Relaxed structures from a DFT study of these cases:
- (1-ethyl-1,4-cyclohexadiene)(ethylbenzene)ruthenium adsorbed on a full inhibitor layer of acetylacetone (enol) (bound by Hacac + NH2* → C5H7O2* + NH3; 3.4 per nm²) on amorphous Si3N4 with 4.3 NH2 and 4.3 NH per nm²
- the reaction [C5H7O2]* + Ru(PhEt)(Et-chd) → [C5H7O2]Ru(PhEt)* + Et-chd (Ru(PhEt)(Et-chd) = (1-ethyl-1,4-cyclohexadiene)(ethylbenzene)ruthenium) at a full inhibitor layer of acetylacetone (enol) (bound by Hacac + NH2* → C5H7O2* + NH3; 3.4 per nm²) on amorphous Si3N4 with 4.3 NH2 and 4.3 NH per nm²
- the reaction Ru(PhEt)(Et-chd) → Ru(PhEt)* + Et-chd (Ru(PhEt)(Et-chd) = (1-ethyl-1,4-cyclohexadiene)(ethylbenzene)ruthenium) at a full inhibitor layer of acetylacetone (enol) (bound by Hacac + NH2* → C5H7O2* + NH3; 3.4 per nm²) on amorphous Si3N4 with 4.3 NH2 and 4.3 NH per nm²
- the reaction N-H* + Ru(PhEt)(Et-chd) → N-Ru(Et-chd)(PhEt·H)* (Ru(PhEt)(Et-chd) = (1-ethyl-1,4-cyclohexadiene)(ethylbenzene)ruthenium) at a full inhibitor layer of acetylacetone (enol) (bound by Hacac + NH2* → C5H7O2* + NH3; 3.4 per nm²) on amorphous Si3N4 with 4.3 NH2 and 4.3 NH per nm²
- (1-ethyl-1,4-cyclohexadiene)(ethylbenzene)ruthenium adsorbed on a full inhibitor layer of acetylacetone (enol) (bound by Hacac + NH2* → C5H7O2* + NH3; 3.4 per nm²), less one molecule per cell, on amorphous Si3N4 with 4.3 NH2 and 4.3 NH per nm²
- the reaction Ru(PhEt)(Et-chd) → Ru(PhEt)* + Et-chd (Ru(PhEt)(Et-chd) = (1-ethyl-1,4-cyclohexadiene)(ethylbenzene)ruthenium) at a full inhibitor layer of acetylacetone (enol) (bound by Hacac + NH2* → C5H7O2* + NH3; 3.4 per nm²), less one molecule per cell, on amorphous Si3N4 with 4.3 NH2 and 4.3 NH per nm²
- the reaction N-H* + Ru(PhEt)(Et-chd) → N-Ru(Et-chd)(PhEt·H)* (Ru(PhEt)(Et-chd) = (1-ethyl-1,4-cyclohexadiene)(ethylbenzene)ruthenium) at a full inhibitor layer of acetylacetone (enol) (bound by Hacac + NH2* → C5H7O2* + NH3; 3.4 per nm²), less one molecule per cell, on amorphous Si3N4 with 4.3 NH2 and 4.3 NH per nm²
- the reaction [C5H7O2]* + Ru(PhEt)(Et-chd) → [C5H7O2]Ru(PhEt)* + Et-chd (Ru(PhEt)(Et-chd) = (1-ethyl-1,4-cyclohexadiene)(ethylbenzene)ruthenium) at a full inhibitor layer of acetylacetone (enol) (bound by Hacac + NH2* → C5H7O2* + NH3; 3.4 per nm²), less one molecule per cell, on amorphous Si3N4 with 4.3 NH2 and 4.3 NH per nm²

They can include metastable forms and reference structures, such as a clean host or a free molecule. Learned potentials proposed many of the starting structures, and made any amorphous part.

A slab (C20H48N42O8Si31), relaxed in r2SCAN+rVV10 with the first 39 atoms held:
149
Lattice="10.7284 0 0 0.5929 10.8538 0 0 0 27.5" pbc="T T F"
H 2.188 4.547 6
H 5.754 2.33 6.18
H 10.494 4.261 6.169
H 3.997 7.335 6.398
H 6.981 8.052 6.417
H 3.483 2.948 6.589
H 6.258 10.457 6.727
H 5.228 4.859 6.786
Si 1.007 4.577 6.898
H 1.956 8.568 7.009
H 10.335 1.802 7.178
N 3.734 6.919 7.282
Si 5.192 1.868 7.478
N 3.711 2.662 7.536
N 8.811 6.255 7.483
H 2.967 10.382 7.474
N 5.474 0.144 7.553
H 8.732 0.884 7.605
H 11.187 8.916 7.608
N 0.959 6.191 7.706
Si 7.428 7.49 7.714
N 8.138 0.096 7.828
Si 4.791 5.75 7.882
Si 2.231 7.385 7.867
N 10.335 8.554 8.019
N 1.193 3.546 8.275
Si 10.277 6.88 8.401
N 3.258 10.443 8.433
Si 10.619 2.415 8.501
N 6.178 6.616 8.522
Si 6.697 0.455 8.707
N 6.376 2.136 8.839
Si 2.889 3.427 8.774
Si 9.291 9.658 8.783
Si 8.696 4.95 8.914
N 7.897 8.588 8.904
N 9.094 3.269 8.985
N 3.942 4.813 9.137
N 2.371 7.853 9.543
N 0.546 1.133 9.549
Si 2.267 0.798 9.612
Si 3.489 9.265 9.636
Si 7.496 3.026 9.837
N 9.793 5.968 9.787
N 7.275 4.739 9.896
N 3.07 2.273 10.004
N 4.988 8.639 10.017
Si 6.647 8.92 10.044
Si 6.426 6.2 10.216
N 7.115 10.532 10.348
N 9.662 10.514 10.312
Si 3.93 5.099 10.824
N 3.432 10.571 10.803
Si 10.547 0.253 10.89
Si 1.965 7.078 11.111
N 7.051 7.585 11.09
N 5.015 6.292 11.245
N 2.313 5.344 11.324
N 7.776 2.434 11.447
Si 10.024 5.755 11.45
Si 8.445 10.347 11.512
Si 3.667 2.453 11.618
N 4.657 3.794 11.598
Si 4.707 7.955 11.633
N 0.984 9.677 11.626
N 11.106 7.056 11.744
N 10.51 4.108 11.777
N 3.041 7.99 12.144
N 4.758 1.271 12.196
N 10.51 1.357 12.246
Si 9.436 2.758 12.28
Si 1.414 4.228 12.337
Si 4.4 10.702 12.255
Si 10.655 8.571 12.433
N 8.971 8.864 12.367
Si 6.456 1.723 12.526
H 5.088 4.065 12.472
N 8.725 6.032 12.535
Si 7.931 7.519 12.521
N 2.228 2.711 12.594
N 5.298 9.281 12.598
N 7.43 0.395 12.916
Si 2.16 9.353 12.87
Si 1.283 1.371 13.204
H 8.535 5.295 13.209
N 2.96 10.835 13.304
H 5.318 9.082 13.602
O 6.225 2.862 13.728
H 7.755 10.66 13.696
H 3.628 6.018 13.78
N 9.051 3.194 13.874
O 1.156 4.852 13.889
O 6.994 7.595 13.912
N 0.878 8.786 13.883
H 3.745 4.29 14.195
H 9.751 3.697 14.417
H 6.234 5.225 14.436
H 8.647 2.481 14.467
C 3.427 5.274 14.555
H 0.995 8.109 14.627
O 0.772 1.617 14.763
H 9.506 0.129 14.853
C 1.977 5.217 14.868
O 5.621 0.286 15.018
C 6.363 3.172 15.009
O 4.409 8.147 15.038
H 9.314 8.551 14.97
H 9.28 6.793 15.075
H 3.426 1.722 15.174
C 7.372 7.735 15.19
C 6.624 4.618 15.253
H 7.704 4.781 15.318
H 4.003 5.531 15.438
C 8.829 7.708 15.468
C 9.297 0.187 15.923
C 1.469 1.245 15.865
C 5.87 0.924 16.043
C 2.781 1.92 16.035
C 6.265 2.31 16.06
H 2.624 3 16.097
O 9.995 4.767 16.065
C 1.519 5.514 16.116
C 5.026 7.997 16.092
H 9.156 1.244 16.166
H 6.187 4.946 16.194
C 6.464 7.877 16.193
H 8.987 10.479 16.154
H 9.042 7.79 16.531
C 10.911 5.35 16.647
C 0.989 0.342 16.746
C 11.037 10.484 16.724
H 2.263 5.89 16.807
H 3.285 1.583 16.939
H 6.42 2.763 17.031
H 6.883 7.902 17.192
H 3.241 8.261 17.261
C 5.721 0.261 17.395
C 4.262 7.905 17.396
O 10.889 9.476 17.412
H 5.458 10.443 17.364
H 1.638 0.071 17.571
H 7.203 10.509 17.595
H 4.235 6.857 17.716
C 10.694 5.938 18.021
H 10.904 7.012 18.008
H 5.61 0.979 18.206
H 4.755 8.454 18.2
H 9.67 5.762 18.345
H 0.657 5.486 18.737

A slab (C28H58N42O8RuSi31), relaxed in r2SCAN+rVV10 with the first 39 atoms held:
168
Lattice="10.7284 0 0 0.5929 10.8538 0 0 0 32.5" pbc="T T F"
H 2.188 4.547 6
H 5.754 2.33 6.18
H 10.494 4.261 6.169
H 3.997 7.335 6.398
H 6.981 8.052 6.418
H 3.483 2.948 6.589
H 6.258 10.457 6.727
H 5.228 4.859 6.786
Si 1.007 4.577 6.898
H 1.956 8.568 7.009
H 10.335 1.802 7.179
N 3.734 6.919 7.282
Si 5.192 1.868 7.478
N 3.711 2.662 7.536
N 8.811 6.255 7.483
H 2.967 10.382 7.474
N 5.474 0.144 7.553
H 8.732 0.884 7.606
H 11.187 8.916 7.608
N 0.959 6.191 7.706
Si 7.428 7.49 7.714
N 8.138 0.096 7.828
Si 4.791 5.75 7.882
Si 2.231 7.385 7.867
N 10.335 8.554 8.019
N 1.193 3.546 8.275
Si 10.277 6.88 8.401
N 3.258 10.443 8.433
Si 10.619 2.415 8.501
N 6.178 6.616 8.522
Si 6.697 0.455 8.707
N 6.376 2.136 8.839
Si 2.889 3.427 8.774
Si 9.291 9.658 8.783
Si 8.696 4.95 8.914
N 7.897 8.588 8.904
N 9.094 3.269 8.985
N 3.942 4.813 9.137
N 2.371 7.853 9.543
Si 2.266 0.798 9.613
N 0.546 1.135 9.551
Si 3.488 9.264 9.637
Si 7.496 3.025 9.839
N 9.794 5.967 9.786
N 7.275 4.738 9.896
N 3.071 2.273 10.004
N 4.986 8.639 10.022
Si 6.645 8.919 10.042
Si 6.425 6.199 10.215
N 7.114 10.531 10.347
N 9.659 10.518 10.312
Si 3.931 5.098 10.823
N 3.434 10.572 10.805
Si 10.543 0.256 10.89
Si 1.966 7.076 11.109
N 7.049 7.584 11.087
N 5.014 6.291 11.245
N 2.313 5.342 11.32
Si 10.026 5.755 11.448
N 7.776 2.436 11.452
Si 8.441 10.348 11.51
Si 3.667 2.451 11.618
N 4.656 3.793 11.599
Si 4.705 7.954 11.637
N 0.98 9.681 11.627
N 11.107 7.056 11.74
N 10.514 4.109 11.776
N 3.039 7.989 12.144
N 4.756 1.271 12.202
N 10.504 1.36 12.248
Si 9.435 2.764 12.282
Si 1.417 4.226 12.332
Si 4.397 10.702 12.26
Si 10.653 8.57 12.429
N 8.969 8.864 12.359
Si 6.455 1.726 12.532
H 5.091 4.064 12.47
N 8.727 6.033 12.531
Si 7.93 7.518 12.516
N 2.225 2.706 12.593
N 5.291 9.278 12.61
N 7.423 0.392 12.915
Si 2.157 9.351 12.869
Si 1.279 1.369 13.205
H 8.533 5.295 13.203
N 2.956 10.833 13.308
H 5.305 9.077 13.613
O 6.237 2.866 13.731
H 3.703 5.905 13.743
H 7.736 10.653 13.688
N 9.058 3.222 13.873
O 1.18 4.858 13.883
O 6.991 7.59 13.903
N 0.874 8.782 13.882
H 3.756 4.186 14.207
H 9.766 3.725 14.405
H 6.241 5.235 14.447
H 8.636 2.531 14.477
C 3.474 5.19 14.537
H 1.002 8.087 14.608
H 9.453 0.162 14.761
O 0.753 1.612 14.76
C 2.024 5.197 14.851
H 9.302 8.609 14.923
O 5.608 0.291 15.025
C 6.352 3.18 15.017
H 9.307 6.851 15.034
O 4.407 8.089 15.073
C 7.383 7.75 15.175
H 3.385 1.653 15.26
C 6.635 4.623 15.257
H 7.717 4.776 15.304
H 4.055 5.454 15.414
C 8.843 7.757 15.429
C 9.2 0.214 15.82
C 1.4 1.211 15.88
H 8.881 10.505 16.011
C 5.845 0.931 16.052
H 9.032 1.267 16.06
C 2.721 1.846 16.108
C 6.225 2.324 16.067
O 10.024 4.924 16.06
C 1.587 5.541 16.094
C 5.045 7.941 16.116
H 2.593 2.93 16.193
H 6.218 4.955 16.206
C 6.49 7.875 16.192
H 9.062 7.845 16.489
C 10.973 5.475 16.62
C 0.859 0.311 16.738
C 10.892 10.543 16.682
H 2.35 5.898 16.773
H 3.187 1.471 17.017
H 6.361 2.777 17.041
H 6.924 7.918 17.183
H 5.634 10.286 17.345
C 5.72 0.278 17.407
C 4.321 7.787 17.435
H 3.287 8.128 17.364
O 10.628 9.585 17.454
H 1.465 0.009 17.584
H 4.322 6.728 17.717
H 7.296 10.763 17.724
C 10.791 6.112 17.983
H 9.753 6.41 18.125
H 0.844 6.938 18.096
H 5.378 0.981 18.167
H 4.834 8.313 18.242
H 0.313 5.386 18.762
H 3.441 10.201 18.904
Ru 11.085 8.514 19.088
C 3.593 10.403 19.965
H 4.666 10.508 20.137
H 0.314 0.207 20.198
H 2.533 0.508 20.199
C 11.275 10.078 20.49
H 3.541 8.339 20.564
C 1.545 9.04 20.707
C 3.027 9.273 20.812
H 9.848 6.663 20.89
C 10.283 7.659 20.879
C 0.986 7.751 20.937
H 1.619 6.874 21.021
C 9.983 10.004 21.183
C 9.472 8.772 21.381
H 8.884 0.053 21.506
H 8.525 8.598 21.88
H 3.256 9.475 21.868

A slab (C31H65N43O6RuSi31), relaxed in r2SCAN+rVV10 with the first 39 atoms held:
177
Lattice="10.7284 0 0 0.5929 10.8538 0 0 0 32.5" pbc="T T F"
H 2.188 4.547 6
H 5.754 2.33 6.18
H 10.494 4.261 6.169
H 3.997 7.335 6.398
H 6.981 8.052 6.418
H 3.483 2.948 6.589
H 6.258 10.457 6.727
H 5.228 4.859 6.786
Si 1.007 4.577 6.898
H 1.956 8.568 7.009
H 10.335 1.802 7.179
N 3.734 6.919 7.282
Si 5.192 1.868 7.478
N 3.711 2.662 7.536
N 8.811 6.255 7.483
H 2.967 10.382 7.474
N 5.474 0.144 7.553
H 8.732 0.884 7.606
H 11.187 8.916 7.608
N 0.959 6.191 7.706
Si 7.428 7.49 7.714
N 8.138 0.096 7.828
Si 4.791 5.75 7.882
Si 2.231 7.385 7.867
N 10.335 8.554 8.019
N 1.193 3.546 8.275
Si 10.277 6.88 8.401
N 3.258 10.443 8.433
Si 10.619 2.415 8.501
N 6.178 6.616 8.522
Si 6.697 0.455 8.707
N 6.376 2.136 8.839
Si 2.889 3.427 8.774
Si 9.291 9.658 8.783
Si 8.696 4.95 8.914
N 7.897 8.588 8.904
N 9.094 3.269 8.985
N 3.942 4.813 9.137
N 2.371 7.853 9.543
N 0.55 1.141 9.55
Si 2.268 0.797 9.614
Si 3.49 9.26 9.63
Si 7.498 3.024 9.846
N 9.782 5.978 9.791
N 7.275 4.739 9.895
N 3.071 2.27 10.008
N 4.985 8.623 9.998
Si 6.642 8.923 10.037
Si 6.426 6.196 10.216
N 7.106 10.534 10.337
N 9.651 10.547 10.297
Si 3.936 5.086 10.83
N 3.434 10.561 10.803
Si 10.535 0.269 10.88
Si 1.972 7.073 11.104
N 7.034 7.59 11.101
N 5.016 6.283 11.249
N 2.316 5.343 11.316
Si 10.019 5.763 11.449
N 7.79 2.45 11.461
Si 8.437 10.361 11.497
Si 3.665 2.447 11.629
N 4.647 3.786 11.609
Si 4.723 7.948 11.62
N 0.981 9.684 11.586
N 0.389 7.053 11.746
N 10.5 4.119 11.79
N 3.049 7.998 12.136
N 4.742 1.264 12.238
N 10.499 1.359 12.25
Si 9.428 2.766 12.295
Si 1.415 4.233 12.327
N 8.988 8.874 12.3
Si 4.385 10.706 12.257
Si 10.654 8.582 12.402
H 5.132 3.98 12.484
N 8.706 6.032 12.535
Si 7.959 7.542 12.51
Si 6.464 1.75 12.564
N 2.215 2.714 12.598
N 5.266 9.28 12.587
Si 2.146 9.367 12.83
N 7.393 0.365 12.9
Si 1.27 1.377 13.2
N 2.941 10.836 13.305
H 8.905 5.63 13.447
H 5.825 9.293 13.433
H 7.801 10.644 13.717
H 3.574 6.283 13.829
N 6.204 2.843 13.855
N 9.067 3.1 13.939
O 1.173 4.895 13.856
N 0.868 8.806 13.857
H 6.355 5.36 13.95
O 7.196 7.849 13.959
H 7.073 3.208 14.24
H 3.766 4.592 14.293
H 9.631 3.818 14.388
H 9.072 2.274 14.524
H 5.587 2.493 14.577
C 3.355 5.552 14.615
H 0.984 8.089 14.561
O 0.735 1.623 14.753
C 1.884 5.478 14.802
C 6.592 5.756 14.94
C 6.525 7.233 14.93
H 7.614 5.446 15.18
O 6.238 10.195 15.173
H 9.692 0.03 15.314
H 3.445 1.425 15.261
O 9.737 5.605 15.337
H 2.845 3.074 15.437
H 3.842 5.875 15.53
H 5.919 5.321 15.672
C 1.418 1.578 15.913
C 2.821 2.078 15.882
C 1.269 6.038 15.885
C 5.834 7.952 15.859
C 5.694 9.392 15.938
H 8.58 1.2 16.07
C 10.568 6.152 16.069
C 9.231 0.338 16.252
H 1.91 6.503 16.625
H 5.33 7.374 16.622
H 3.755 9.976 16.579
H 9.167 10.407 16.635
H 10.076 8.089 16.797
H 3.245 2.124 16.884
C 4.762 9.905 17.008
C 0.832 1.165 17.066
C 10.096 7.059 17.174
H 4.475 0.053 17.304
C 10.224 0.686 17.324
H 8.518 3.275 17.341
H 9.083 6.784 17.468
H 6.089 2.966 17.6
H 4.577 4.933 17.825
H 6.256 5.52 17.844
H 4.711 9.252 17.879
H 1.429 1.262 17.965
H 10.761 7.043 18.036
H 7.168 9.41 18.294
C 8.589 3.392 18.423
H 10.737 3.61 18.434
C 5.521 4.915 18.38
O 9.883 0.563 18.52
C 6.037 3.485 18.566
C 9.878 3.907 19.042
H 5.322 2.931 19.186
C 7.396 3.481 19.209
H 9.93 5.002 19.176
C 7.588 9.838 19.199
H 5.544 0.563 19.273
H 5.347 5.394 19.345
H 9.055 8.275 19.398
C 6.434 0.141 19.723
Ru 8.435 1.702 19.709
C 8.666 9.192 19.817
H 0.77 8.386 19.873
C 9.833 3.118 20.333
H 7.794 5.219 20.545
C 7.554 4.14 20.569
H 10.507 7.192 20.723
H 10.749 2.744 20.784
C 6.969 0.736 20.904
C 11.165 8.054 20.858
C 9.27 9.783 20.918
C 8.638 3.24 21.108
H 6.636 4.025 21.152
C 8.162 0.14 21.431
H 1.312 7.713 21.414
H 6.37 1.413 21.505
C 10.472 9.185 21.6
H 11.186 9.994 21.782
H 8.643 2.972 22.162
H 8.57 0.511 22.366
H 10.163 8.839 22.594

A slab (C31H65N43O6RuSi31), relaxed in r2SCAN+rVV10 with the first 39 atoms held:
177
Lattice="10.7284 0 0 0.5929 10.8538 0 0 0 32.5" pbc="T T F"
H 2.188 4.547 6
H 5.754 2.33 6.18
H 10.494 4.261 6.169
H 3.997 7.335 6.398
H 6.981 8.052 6.418
H 3.483 2.948 6.589
H 6.258 10.457 6.727
H 5.228 4.859 6.786
Si 1.007 4.577 6.898
H 1.956 8.568 7.009
H 10.335 1.802 7.179
N 3.734 6.919 7.282
Si 5.192 1.868 7.478
N 3.711 2.662 7.536
N 8.811 6.255 7.483
H 2.967 10.382 7.474
N 5.474 0.144 7.553
H 8.732 0.884 7.606
H 11.187 8.916 7.608
N 0.959 6.191 7.706
Si 7.428 7.49 7.714
N 8.138 0.096 7.828
Si 4.791 5.75 7.882
Si 2.231 7.385 7.867
N 10.335 8.554 8.019
N 1.193 3.546 8.275
Si 10.277 6.88 8.401
N 3.258 10.443 8.433
Si 10.619 2.415 8.501
N 6.178 6.616 8.522
Si 6.697 0.455 8.707
N 6.376 2.136 8.839
Si 2.889 3.427 8.774
Si 9.291 9.658 8.783
Si 8.696 4.95 8.914
N 7.897 8.588 8.904
N 9.094 3.269 8.985
N 3.942 4.813 9.137
N 2.371 7.853 9.543
N 0.552 1.141 9.549
Si 2.269 0.797 9.614
Si 3.491 9.26 9.63
Si 7.498 3.024 9.845
N 9.78 5.979 9.79
N 7.275 4.738 9.895
N 3.069 2.271 10.01
N 4.986 8.623 10.004
Si 6.642 8.923 10.037
Si 6.424 6.195 10.215
N 7.107 10.534 10.335
N 9.653 10.552 10.294
Si 3.936 5.085 10.832
N 3.437 10.56 10.802
Si 10.537 0.27 10.879
Si 1.976 7.073 11.106
N 7.036 7.587 11.099
N 5.015 6.283 11.249
N 2.316 5.341 11.322
Si 10.023 5.763 11.444
N 7.788 2.448 11.46
Si 8.438 10.364 11.494
Si 3.66 2.447 11.633
N 4.646 3.785 11.612
Si 4.723 7.948 11.626
N 0.986 9.684 11.583
N 0.392 7.053 11.74
N 10.498 4.115 11.774
N 3.05 7.997 12.141
N 4.738 1.264 12.241
N 10.497 1.36 12.249
Si 9.426 2.767 12.288
Si 1.406 4.232 12.327
N 8.994 8.878 12.289
Si 4.383 10.706 12.258
Si 10.658 8.582 12.396
H 5.126 3.974 12.491
N 8.717 6.036 12.535
Si 7.97 7.545 12.5
Si 6.461 1.748 12.565
N 2.211 2.718 12.605
N 5.268 9.281 12.595
Si 2.147 9.368 12.832
N 7.388 0.362 12.899
Si 1.265 1.378 13.206
N 2.94 10.839 13.303
H 5.815 9.289 13.449
H 8.933 5.653 13.453
H 6.198 5.441 13.742
H 7.8 10.638 13.715
N 6.205 2.84 13.853
N 9.07 3.101 13.934
O 1.118 4.898 13.851
H 3.574 6.196 13.904
N 0.866 8.809 13.853
O 7.22 7.86 13.954
H 7.072 3.221 14.226
H 9.634 3.819 14.385
H 3.676 4.49 14.351
H 9.073 2.271 14.513
H 5.6 2.502 14.591
H 0.972 8.107 14.574
C 3.3 5.465 14.673
O 0.74 1.611 14.763
C 1.824 5.445 14.823
C 6.489 5.734 14.753
H 7.496 5.347 14.925
C 6.507 7.205 14.868
H 10.189 10.849 15.011
H 3.441 1.629 15.213
O 6.321 10.147 15.259
O 9.658 5.604 15.391
H 5.825 5.273 15.474
H 3.774 5.75 15.609
H 2.657 3.101 15.806
C 5.855 7.889 15.847
C 1.438 1.371 15.897
C 1.208 6.019 15.899
C 9.275 0.149 16.041
C 2.771 2.029 15.983
C 5.793 9.326 16.017
H 8.939 1.186 16.146
C 10.511 6.169 16.088
H 9.033 10.345 16.281
H 8.017 3.328 16.528
H 1.855 6.468 16.641
H 5.325 7.287 16.575
H 9.5 7.927 16.711
C 0.939 0.62 16.902
H 3.908 9.747 16.904
H 3.226 1.883 16.959
C 10.988 10.767 17.02
H 6.586 1.363 17.14
C 7.214 3.442 17.248
C 10.062 7.11 17.173
C 4.966 9.803 17.183
H 5.205 10.841 17.403
H 7.575 5.57 17.467
C 6.402 2.332 17.592
H 10.873 7.549 17.748
H 1.571 0.506 17.775
H 10.282 3.022 17.815
C 6.976 4.735 17.805
H 9.376 6.595 17.847
O 10.821 10.015 17.975
H 5.107 9.181 18.068
H 1.869 3.811 18.335
H 10.267 4.679 18.404
H 7.149 7.543 18.459
C 5.432 2.483 18.599
C 10.458 3.643 18.701
C 5.961 4.913 18.768
H 4.842 1.64 18.937
H 4.828 6.71 18.867
C 1.189 3.513 19.138
H 9.262 1.184 19.164
C 5.238 3.765 19.197
H 1.419 2.482 19.419
Ru 7.361 3.258 19.438
C 5.669 6.247 19.403
C 6.845 7.213 19.454
C 9.505 3.251 19.795
C 9.008 1.93 19.91
H 7.706 6.737 19.928
H 4.512 3.873 19.996
H 1.395 4.148 20.004
H 6.588 8.103 20.03
H 5.298 6.063 20.416
H 9.669 5.137 20.821
C 9.438 4.094 21.057
H 7.962 0.531 21.164
C 8.472 1.491 21.255
C 7.968 3.933 21.377
C 7.476 2.607 21.484
H 7.411 4.761 21.805
H 10.126 3.777 21.861
H 9.238 1.388 22.043
H 6.534 2.408 21.984

A slab (C31H65N43O6RuSi31), relaxed in r2SCAN+rVV10 with the first 39 atoms held:
177
Lattice="10.7284 0 0 0.5929 10.8538 0 0 0 32.5" pbc="T T F"
H 2.188 4.547 6
H 5.754 2.33 6.18
H 10.494 4.261 6.169
H 3.997 7.335 6.398
H 6.981 8.052 6.418
H 3.483 2.948 6.589
H 6.258 10.457 6.727
H 5.228 4.859 6.786
Si 1.007 4.577 6.898
H 1.956 8.568 7.009
H 10.335 1.802 7.179
N 3.734 6.919 7.282
Si 5.192 1.868 7.478
N 3.711 2.662 7.536
N 8.811 6.255 7.483
H 2.967 10.382 7.474
N 5.474 0.144 7.553
H 8.732 0.884 7.606
H 11.187 8.916 7.608
N 0.959 6.191 7.706
Si 7.428 7.49 7.714
N 8.138 0.096 7.828
Si 4.791 5.75 7.882
Si 2.231 7.385 7.867
N 10.335 8.554 8.019
N 1.193 3.546 8.275
Si 10.277 6.88 8.401
N 3.258 10.443 8.433
Si 10.619 2.415 8.501
N 6.178 6.616 8.522
Si 6.697 0.455 8.707
N 6.376 2.136 8.839
Si 2.889 3.427 8.774
Si 9.291 9.658 8.783
Si 8.696 4.95 8.914
N 7.897 8.588 8.904
N 9.094 3.269 8.985
N 3.942 4.813 9.137
N 2.371 7.853 9.543
N 0.55 1.14 9.549
Si 2.268 0.796 9.614
Si 3.492 9.26 9.63
Si 7.498 3.024 9.846
N 9.781 5.978 9.79
N 7.275 4.738 9.896
N 3.069 2.27 10.009
N 4.986 8.625 10.008
Si 6.644 8.921 10.039
Si 6.425 6.196 10.216
N 7.107 10.534 10.336
N 9.652 10.548 10.296
Si 3.936 5.087 10.832
N 3.435 10.56 10.802
Si 10.536 0.269 10.879
Si 1.974 7.074 11.105
N 7.043 7.584 11.097
N 2.316 5.343 11.32
N 5.015 6.285 11.251
Si 10.022 5.764 11.445
N 7.787 2.449 11.461
Si 8.437 10.362 11.497
Si 3.66 2.449 11.631
N 4.646 3.786 11.61
Si 4.719 7.949 11.629
N 0.983 9.686 11.589
N 0.39 7.055 11.738
N 10.497 4.117 11.78
N 3.047 7.997 12.141
N 4.737 1.265 12.239
N 10.495 1.362 12.247
Si 9.425 2.768 12.291
Si 1.408 4.237 12.329
N 8.991 8.879 12.299
Si 4.382 10.705 12.258
Si 10.656 8.581 12.401
H 5.125 3.976 12.489
N 8.72 6.037 12.541
Si 7.967 7.543 12.504
Si 6.458 1.747 12.562
N 2.211 2.721 12.601
N 5.27 9.281 12.598
Si 2.145 9.368 12.836
N 7.387 0.363 12.9
Si 1.265 1.381 13.198
N 2.938 10.841 13.302
H 8.95 5.663 13.46
H 5.775 9.282 13.478
H 7.793 10.636 13.713
N 6.206 2.84 13.85
H 6.245 5.412 13.764
N 9.07 3.1 13.94
O 1.129 4.909 13.85
H 3.576 6.195 13.856
N 0.867 8.802 13.855
O 7.206 7.845 13.955
H 7.075 3.22 14.218
H 3.702 4.501 14.342
H 9.642 3.813 14.385
H 9.079 2.27 14.521
H 5.602 2.506 14.59
C 3.322 5.48 14.646
H 0.971 8.102 14.579
O 0.739 1.621 14.754
C 1.848 5.447 14.821
C 6.528 5.708 14.775
C 6.536 7.179 14.89
H 9.632 0.007 14.96
H 7.536 5.326 14.956
H 3.44 1.723 15.189
O 6.294 10.113 15.278
O 9.684 5.623 15.422
H 5.86 5.246 15.493
H 3.808 5.792 15.567
H 2.601 3.151 15.811
C 1.454 1.373 15.875
C 1.249 5.973 15.928
C 5.911 7.85 15.897
C 9.33 0.055 16.005
C 2.758 2.082 15.969
C 5.854 9.283 16.083
H 8.936 1.058 16.205
C 10.553 6.073 16.179
H 9.134 10.182 16.202
H 7.805 3.161 16.523
H 5.42 7.236 16.642
H 1.907 6.39 16.68
C 0.995 0.565 16.853
H 3.224 1.941 16.941
C 11.077 10.654 16.938
H 6.343 1.202 17.055
H 4.736 10.721 17.187
C 7.008 3.261 17.252
H 10.296 7.897 17.266
C 10.163 6.819 17.42
C 5.213 9.76 17.363
C 6.184 2.15 17.558
H 7.41 5.37 17.562
H 1.641 0.429 17.712
H 9.121 6.63 17.666
H 10.09 2.748 17.762
H 4.488 9.05 17.761
O 10.964 9.828 17.841
C 6.794 4.533 17.862
H 5.997 9.898 18.116
H 1.605 3.751 18.214
H 9.937 4.409 18.307
H 10.803 6.563 18.267
C 5.227 2.274 18.581
C 10.226 3.405 18.628
H 7 7.315 18.601
C 5.789 4.688 18.839
H 4.624 1.427 18.884
C 0.97 3.416 19.038
H 4.679 6.494 18.999
H 9.067 0.915 19.055
C 5.055 3.533 19.232
H 1.3 2.419 19.34
Ru 7.176 2.986 19.435
C 5.516 6.004 19.517
C 6.703 6.956 19.588
C 9.323 2.96 19.745
C 8.829 1.637 19.829
H 1.136 4.091 19.883
H 4.335 3.621 20.038
H 7.565 6.458 20.038
H 6.457 7.83 20.193
H 5.15 5.795 20.526
H 9.505 4.817 20.819
C 9.284 3.767 21.033
H 7.809 0.199 21.062
C 8.321 1.157 21.172
C 7.822 3.594 21.382
C 7.329 2.265 21.455
H 9.993 3.432 21.81
H 7.275 4.408 21.849
H 9.103 1.03 21.939
H 6.4 2.05 21.973
